Relaxed structures: monolayer MoSSe (S side down) on Ti(0001)

The learned potential PET-MAD placed the sheet on the contact. DFT then relaxed the sheet and the contact's outer planes.

The sheet on a slab of the contact (Mo13S13Se13Ti64), relaxed in r2SCAN+rVV10:
103
Lattice="-3.2367 11.2121 0 -8.0916 -8.4091 0 0 0 26.1849" pbc="T T F"
Ti -7.687 -6.774 7.039
Ti -5.664 -4.672 7.039
Ti -8.496 -3.971 7.039
Ti -3.641 -2.569 7.039
Ti -6.473 -1.869 7.039
Ti -9.305 -1.168 7.039
Ti -1.618 -0.467 7.039
Ti -4.45 0.234 7.039
Ti -7.282 0.934 7.039
Ti -10.114 1.635 7.039
Ti -2.428 2.336 7.039
Ti -5.26 3.037 7.039
Ti -8.092 3.737 7.039
Ti -3.237 5.139 7.039
Ti -6.069 5.84 7.039
Ti -4.046 7.942 7.039
Ti -6.069 -6.307 9.204
Ti -4.046 -4.205 9.204
Ti -6.878 -3.504 9.204
Ti -2.023 -2.102 9.204
Ti -4.855 -1.402 9.204
Ti -7.687 -0.701 9.204
Ti 0 0 9.204
Ti -2.832 0.701 9.204
Ti -5.664 1.402 9.204
Ti -8.496 2.102 9.204
Ti -0.809 2.803 9.204
Ti -3.641 3.504 9.204
Ti -6.473 4.205 9.204
Ti -1.618 5.606 9.204
Ti -4.45 6.307 9.204
Ti -2.427 8.409 9.204
Ti -7.687 -6.774 11.598
Ti -5.664 -4.672 11.598
Ti -8.496 -3.971 11.598
Ti -3.641 -2.569 11.598
Ti -6.473 -1.869 11.598
Ti -9.305 -1.168 11.598
Ti -1.618 -0.467 11.598
Ti -4.45 0.234 11.598
Ti -7.282 0.934 11.598
Ti -10.114 1.635 11.598
Ti -2.428 2.336 11.598
Ti -5.26 3.037 11.598
Ti -8.092 3.737 11.598
Ti -3.237 5.139 11.598
Ti -6.069 5.84 11.598
Ti -4.046 7.942 11.598
Ti -6.074 -6.211 13.692
Ti -6.559 4.153 13.696
Ti -7.196 6.957 13.693
Ti -8.651 -5.528 13.799
Ti -4.79 -1.182 13.778
Ti -0.223 -0.057 13.781
Ti -2.832 0.7 13.833
Ti -5.857 1.579 13.801
Ti -3.481 3.338 13.777
Ti -5.317 8.851 13.8
Ti -9.475 -2.913 14.111
Ti -7.707 -0.446 14.109
Ti -2.639 8.26 14.111
Ti -6.393 -3.236 14.187
Ti -8.969 2.382 14.183
Ti -4.459 5.749 14.19
S -7.918 -4.092 15.712
S -2.885 -1.143 15.699
S -7.466 1.492 15.711
S -1.205 1.573 15.7
S -4.396 1.668 15.697
S -4.435 7.502 15.711
S -6.098 -1.331 15.758
S -9.303 -1.169 15.799
S -10.764 1.687 15.76
S -2.955 4.546 15.757
S -4.546 -4.051 15.946
S -9.183 4.391 15.944
S -6.084 4.562 15.948
Mo -7.684 -5.901 17.43
Mo -9.378 -3.073 17.42
Mo -7.616 -0.28 17.421
Mo -4.468 -0.273 17.37
Mo -1.169 -0.233 17.369
Mo -6.014 2.59 17.43
Mo -2.853 2.606 17.369
Mo -6.114 8.206 17.432
Mo -2.825 8.254 17.421
Mo -6.123 -3.079 17.464
Mo -9.234 2.541 17.464
Mo -4.452 5.447 17.463
Mo -7.687 5.372 17.576
Se -2.817 -1.126 19.047
Se -4.416 1.601 19.046
Se -1.254 1.624 19.046
Se -7.748 -4.009 19.095
Se -9.303 -1.169 19.072
Se -6.03 -1.192 19.101
Se -7.621 1.597 19.098
Se -10.918 1.676 19.098
Se -2.867 4.418 19.1
Se -4.448 7.313 19.099
Se -4.466 -3.925 19.181
Se -9.334 4.397 19.183
Se -6.015 4.429 19.177

The sheet on a slab of the contact (Mo13S13Se13Ti80), relaxed in r2SCAN+rVV10:
119
Lattice="-3.2367 11.2121 0 -8.0916 -8.4091 0 0 0 28.5295" pbc="T T F"
Ti -6.069 -6.307 7.056
Ti -4.046 -4.205 7.056
Ti -6.878 -3.504 7.056
Ti -2.023 -2.102 7.056
Ti -4.855 -1.402 7.056
Ti -7.687 -0.701 7.056
Ti 0 0 7.056
Ti -2.832 0.701 7.056
Ti -5.664 1.402 7.056
Ti -8.496 2.102 7.056
Ti -0.809 2.803 7.056
Ti -3.641 3.504 7.056
Ti -6.473 4.205 7.056
Ti -1.618 5.606 7.056
Ti -4.45 6.307 7.056
Ti -2.427 8.409 7.056
Ti -7.687 -6.774 9.22
Ti -5.664 -4.672 9.22
Ti -8.496 -3.971 9.22
Ti -3.641 -2.569 9.22
Ti -6.473 -1.869 9.22
Ti -9.305 -1.168 9.22
Ti -1.618 -0.467 9.22
Ti -4.45 0.234 9.22
Ti -7.282 0.934 9.22
Ti -10.114 1.635 9.22
Ti -2.428 2.336 9.22
Ti -5.26 3.037 9.22
Ti -8.092 3.737 9.22
Ti -3.237 5.139 9.22
Ti -6.069 5.84 9.22
Ti -4.046 7.942 9.22
Ti -6.069 -6.307 11.607
Ti -4.046 -4.205 11.607
Ti -6.878 -3.504 11.607
Ti -2.023 -2.102 11.607
Ti -4.855 -1.402 11.607
Ti -7.687 -0.701 11.607
Ti 0 0 11.607
Ti -2.832 0.701 11.607
Ti -5.664 1.402 11.607
Ti -8.496 2.102 11.607
Ti -0.809 2.803 11.607
Ti -3.641 3.504 11.607
Ti -6.473 4.205 11.607
Ti -1.618 5.606 11.607
Ti -4.45 6.307 11.607
Ti -2.427 8.409 11.607
Ti -7.687 -6.774 13.908
Ti -5.664 -4.672 13.908
Ti -8.496 -3.971 13.908
Ti -3.641 -2.569 13.908
Ti -6.473 -1.869 13.908
Ti -9.305 -1.168 13.908
Ti -1.618 -0.467 13.908
Ti -4.45 0.234 13.908
Ti -7.282 0.934 13.908
Ti -10.114 1.635 13.908
Ti -2.428 2.336 13.908
Ti -5.26 3.037 13.908
Ti -8.092 3.737 13.908
Ti -3.237 5.139 13.908
Ti -6.069 5.84 13.908
Ti -4.046 7.942 13.908
Ti -6.075 -6.192 16.035
Ti -6.569 4.145 16.037
Ti -7.18 6.955 16.038
Ti -8.661 -5.526 16.128
Ti -4.793 -1.189 16.115
Ti -0.214 -0.053 16.117
Ti -5.856 1.572 16.131
Ti -3.489 3.344 16.116
Ti -5.308 8.861 16.129
Ti -2.832 0.7 16.178
Ti -9.474 -2.924 16.442
Ti -7.697 -0.439 16.442
Ti -2.646 8.268 16.441
Ti -6.39 -3.245 16.502
Ti -8.963 2.394 16.502
Ti -4.466 5.759 16.498
S -7.923 -4.093 18.028
S -2.886 -1.152 18.03
S -7.464 1.487 18.03
S -1.199 1.576 18.031
S -4.404 1.67 18.03
S -4.435 7.505 18.029
S -6.091 -1.336 18.087
S -9.304 -1.169 18.121
S -10.766 1.697 18.088
S -2.963 4.541 18.086
S -4.555 -4.057 18.278
S -9.176 4.386 18.273
S -6.086 4.57 18.277
Mo -9.379 -3.077 19.741
Mo -7.615 -0.281 19.742
Mo -4.475 -0.272 19.693
Mo -1.172 -0.242 19.692
Mo -2.846 2.61 19.691
Mo -2.828 8.255 19.742
Mo -7.683 -5.896 19.756
Mo -6.122 -3.076 19.797
Mo -9.24 2.543 19.796
Mo -6.022 2.591 19.756
Mo -4.454 5.439 19.796
Mo -6.109 8.202 19.757
Mo -7.687 5.368 19.909
Se -7.75 -4.007 21.421
Se -9.304 -1.17 21.39
Se -6.033 -1.187 21.431
Se -2.822 -1.129 21.37
Se -7.624 1.594 21.423
Se -4.416 1.605 21.366
Se -1.251 1.62 21.367
Se -10.923 1.672 21.427
Se -2.862 4.416 21.429
Se -4.445 7.312 21.424
Se -4.463 -3.925 21.51
Se -9.338 4.399 21.514
Se -6.017 4.424 21.51
